Relaxed crystal structures

Cs2CuCl4 (Pnma), relaxed in r2SCAN:
{"group": "Pnma", "cell": {"a": 9.83, "b": 7.62, "c": 12.366}, "sites": [["Cs", "4c", 0.1328, 0.25, 0.1038], ["Cs", "4c", 0.9902, 0.75, 0.3276], ["Cu", "4c", 0.231, 0.25, 0.4178], ["Cl", "4c", 0.0068, 0.25, 0.3783], ["Cl", "4c", 0.3472, 0.25, 0.5747], ["Cl", "8d", 0.2903, 0.9851, 0.3581]]}

Cs2CuBr4 (Pnma), relaxed in r2SCAN:
{"group": "Pnma", "cell": {"a": 10.27, "b": 7.993, "c": 12.959}, "sites": [["Cs", "4c", 0.1267, 0.25, 0.1056], ["Cs", "4c", 0.9928, 0.75, 0.3324], ["Cu", "4c", 0.2311, 0.25, 0.4187], ["Br", "4c", 0.0024, 0.25, 0.3797], ["Br", "4c", 0.3453, 0.25, 0.5796], ["Br", "8d", 0.2948, 0.9835, 0.3566]]}

Cu3(NH3)4Br4 (I4/m), relaxed in r2SCAN:
{"group": "I4/m", "cell": {"a": 10.308, "c": 5.537}, "sites": [["Cu", "2a", 0, 0, 0], ["Cu", "4d", 0, 0.5, 0.25], ["Br", "8h", 0.1998, 0.5024, 0], ["N", "8h", 0.1391, 0.1363, 0], ["H", "8h", 0.1087, 0.2302, 0], ["H", "16i", 0.1968, 0.1243, 0.1482]]}

Cs8Cu7Cl16 (Immm), relaxed in r2SCAN:
{"group": "Immm", "cell": {"a": 10.859, "b": 10.853, "c": 17.968}, "sites": [["Cs", "16o", 0.2491, 0.2489, 0.1249], ["Cu", "2a", 0, 0, 0], ["Cu", "2b", 0, 0.5, 0.5], ["Cu", "2d", 0.5, 0, 0.5], ["Cu", "4i", 0, 0, 0.2482], ["Cu", "4j", 0.5, 0, 0.2503], ["Cl", "4e", 0.2116, 0, 0], ["Cl", "4g", 0, 0.2115, 0], ["Cl", "4h", 0, 0.3046, 0.5], ["Cl", "4f", 0.1953, 0.5, 0], ["Cl", "8m", 0.1935, 0, 0.2498], ["Cl", "8l", 0, 0.3063, 0.2498]]}

Cu3(NH3)4Br4 (I4/m), relaxed in HSE06:
{"group": "I4/m", "cell": {"a": 10.536, "c": 5.722}, "sites": [["Cu", "2a", 0, 0, 0], ["Cu", "4d", 0, 0.5, 0.25], ["Br", "8h", 0.1942, 0.4857, 0], ["N", "8h", 0.142, 0.1279, 0], ["H", "8h", 0.117, 0.2211, 0], ["H", "16i", 0.1982, 0.1142, 0.1431]]}

Cs8Cu7Br16 (Immm), relaxed in r2SCAN:
{"group": "Immm", "cell": {"a": 11.364, "b": 11.363, "c": 18.773}, "sites": [["Cs", "16o", 0.2486, 0.2481, 0.125], ["Cu", "2a", 0, 0, 0], ["Cu", "2b", 0, 0.5, 0.5], ["Cu", "2d", 0.5, 0, 0.5], ["Cu", "4i", 0, 0, 0.2491], ["Cu", "4j", 0.5, 0, 0.2502], ["Br", "4e", 0.2165, 0, 0], ["Br", "4g", 0, 0.2152, 0], ["Br", "4h", 0, 0.3009, 0.5], ["Br", "4f", 0.1988, 0.5, 0], ["Br", "8m", 0.1968, 0, 0.2507], ["Br", "8l", 0, 0.303, 0.25]]}

Cs10Cu9Cl20 (P-1), relaxed in r2SCAN:
{"group": "P-1", "cell": {"a": 11.25, "b": 11.279, "c": 11.614, "alpha": 100.79, "beta": 67.32, "gamma": 90.14}, "sites": [["Cs", "2i", 0.2064, 0.1597, 0.2554], ["Cs", "2i", 0.5929, 0.9543, 0.2683], ["Cs", "2i", -0.0059, 0.7424, 0.2562], ["Cs", "2i", 0.3817, 0.5614, 0.2761], ["Cs", "2i", 0.8057, 0.3461, 0.2525], ["Cu", "1a", 0, 0, 0], ["Cu", "2i", 0.3736, 0.8096, 0.008], ["Cu", "2i", 0.1917, 0.3803, 0.0014], ["Cu", "2i", 0.3958, 0.3071, 0.5012], ["Cu", "2i", 0.1886, 0.8968, 0.5037], ["Cl", "2i", 0.1816, 0.9093, 0.0027], ["Cl", "2i", 0.0961, 0.1825, -0.0052], ["Cl", "2i", 0.3249, 0.8429, 0.2087], ["Cl", "2i", 0.5154, 0.2553, 0.1901], ["Cl", "2i", 0.1243, 0.4488, 0.2015], ["Cl", "2i", 0.7102, 0.6235, 0.1973], ["Cl", "2i", 0.2298, 0.3988, 0.5062], ["Cl", "2i", 0.569, 0.2245, 0.4925], ["Cl", "2i", 0.0934, 0.736, 0.5127], ["Cl", "2i", 0.2625, 0.0687, 0.5129]]}

Cs10Cu9Br6Cl14 (P-1), relaxed in r2SCAN:
{"group": "P-1", "cell": {"a": 11.844, "b": 11.521, "c": 11.549, "alpha": 103.8, "beta": 65.02, "gamma": 93.06}, "sites": [["Cs", "2i", 0.1843, 0.1826, 0.2487], ["Cs", "2i", 0.6181, 0.9322, 0.2658], ["Cs", "2i", 0.9727, 0.7513, 0.2679], ["Cs", "2i", 0.3813, 0.5674, 0.2522], ["Cs", "2i", 0.8203, 0.3451, 0.2695], ["Cu", "1a", 0, 0, 0], ["Cu", "2i", 0.1797, 0.3819, 0.0089], ["Cu", "2i", 0.8224, 0.1043, 0.4698], ["Cu", "2i", 0.409, 0.7984, 0.9955], ["Cu", "2i", 0.4147, 0.3025, 0.4874], ["Cl", "2i", 0.0882, 0.1885, 0.9978], ["Cl", "2i", 0.914, 0.0444, 0.2324], ["Cl", "2i", 0.1097, 0.4681, 0.215], ["Br", "2i", 0.2879, 0.396, 0.7959], ["Cl", "2i", 0.8975, 0.275, 0.5157], ["Br", "2i", 0.7143, 0.9474, 0.5463], ["Br", "2i", 0.2451, 0.8828, 0.9957], ["Cl", "2i", 0.5604, 0.7172, 1.0003], ["Cl", "2i", 0.2705, 0.3898, 0.472], ["Cl", "2i", 0.5725, 0.223, 0.4867]]}

Cs10Cu9Br6Cl14 (Cmm2), relaxed in r2SCAN:
{"group": "Cmm2", "cell": {"a": 11.086, "b": 11.02, "c": 22.588}, "sites": [["Cs", "4c", 0.25, 0.25, 0.106], ["Cs", "4c", 0.25, 0.25, 0.3107], ["Cs", "4c", 0.25, 0.25, 0.5041], ["Cs", "4c", 0.25, 0.25, 0.6973], ["Cs", "4c", 0.25, 0.25, 0.8918], ["Cu", "2a", 0, 0, -0.0012], ["Cu", "2a", 0, 0, 0.2095], ["Cu", "2a", 0, 0, 0.4079], ["Cu", "2a", 0, 0, 0.6006], ["Cu", "2a", 0, 0, 0.7933], ["Cu", "2b", 0, 0.5, 0.2111], ["Cu", "2b", 0, 0.5, 0.4073], ["Cu", "2b", 0, 0.5, 0.6011], ["Cu", "2b", 0, 0.5, 0.7915], ["Br", "4d", 0.2195, 0, -0.0015], ["Br", "4e", 0, 0.2208, -0.0007], ["Cl", "4d", 0.1904, 0, 0.209], ["Br", "4e", 0, 0.2979, 0.2093], ["Cl", "4e", 0, 0.1907, 0.4077], ["Cl", "4d", 0.3103, 0, 0.4073], ["Cl", "4d", 0.1897, 0, 0.6006], ["Cl", "4e", 0, 0.3093, 0.6009], ["Cl", "4e", 0, 0.1907, 0.794], ["Cl", "4d", 0.3104, 0, 0.7932]]}

Cs10Cu9Br6Cl14 (Imm2), relaxed in r2SCAN:
{"group": "Imm2", "cell": {"a": 7.455, "b": 12.441, "c": 26.449}, "sites": [["Cs", "4d", 0, 0.3188, 0.05], ["Cs", "4d", 0, 0.3341, 0.2563], ["Cs", "4d", 0, 0.3414, 0.4554], ["Cs", "4d", 0, 0.3346, 0.6506], ["Cs", "4d", 0, 0.3329, 0.852], ["Cu", "2a", 0, 0, 0.0937], ["Cu", "2a", 0, 0, 0.1912], ["Cu", "2a", 0, 0, 0.3069], ["Cu", "2a", 0, 0, 0.4029], ["Cu", "2a", 0, 0, 0.5046], ["Cu", "2a", 0, 0, 0.6013], ["Cu", "2a", 0, 0, 0.7049], ["Cu", "2a", 0, 0, 0.8051], ["Cu", "2a", 0, 0, 0.9063], ["Cl", "4c", 0.2702, 0, 0.06], ["Br", "4c", 0.2628, 0, 0.2522], ["Br", "4c", 0.2733, 0, 0.4536], ["Br", "4c", 0.2715, 0, 0.6525], ["Cl", "4c", 0.2618, 0, 0.8522], ["Cl", "4d", 0, 0.1652, 0.1549], ["Cl", "4d", 0, 0.1603, 0.3552], ["Cl", "4d", 0, 0.1597, 0.5522], ["Cl", "4d", 0, 0.1577, 0.7536], ["Cl", "4d", 0, 0.1601, 0.947]]}

CsCuCl2 (Immm), no spin, relaxed in r2SCAN:
{"group": "Immm", "cell": {"a": 7.325, "b": 12.574, "c": 5.106}, "sites": [["Cs", "4g", 0, 0.3403, 0], ["Cu", "4i", 0, 0, 0.2502], ["Cl", "4e", 0.2685, 0, 0], ["Cl", "4h", 0, 0.1586, 0.5]]}

Cs10Cu9Br6Cl14 (Immm), relaxed in r2SCAN:
{"group": "Immm", "cell": {"a": 7.561, "b": 12.998, "c": 25.334}, "sites": [["Cs", "4g", 0, 0.1614, 0], ["Cs", "8l", 0, 0.1581, 0.3973], ["Cs", "8l", 0, 0.1652, 0.1976], ["Cu", "2b", 0, 0.5, 0.5], ["Cu", "4j", 0.5, 0, 0.106], ["Cu", "4j", 0.5, 0, 0.2142], ["Cu", "4j", 0.5, 0, 0.3484], ["Cu", "4j", 0.5, 0, 0.4476], ["Br", "4f", 0.2734, 0.5, 0], ["Br", "8m", 0.2394, 0, 0.2938], ["Cl", "4h", 0, 0.3345, 0.5], ["Cl", "8l", 0, 0.3352, 0.3026], ["Cl", "8l", 0, 0.3449, 0.0994], ["Cl", "8m", 0.2186, 0, 0.0994]]}
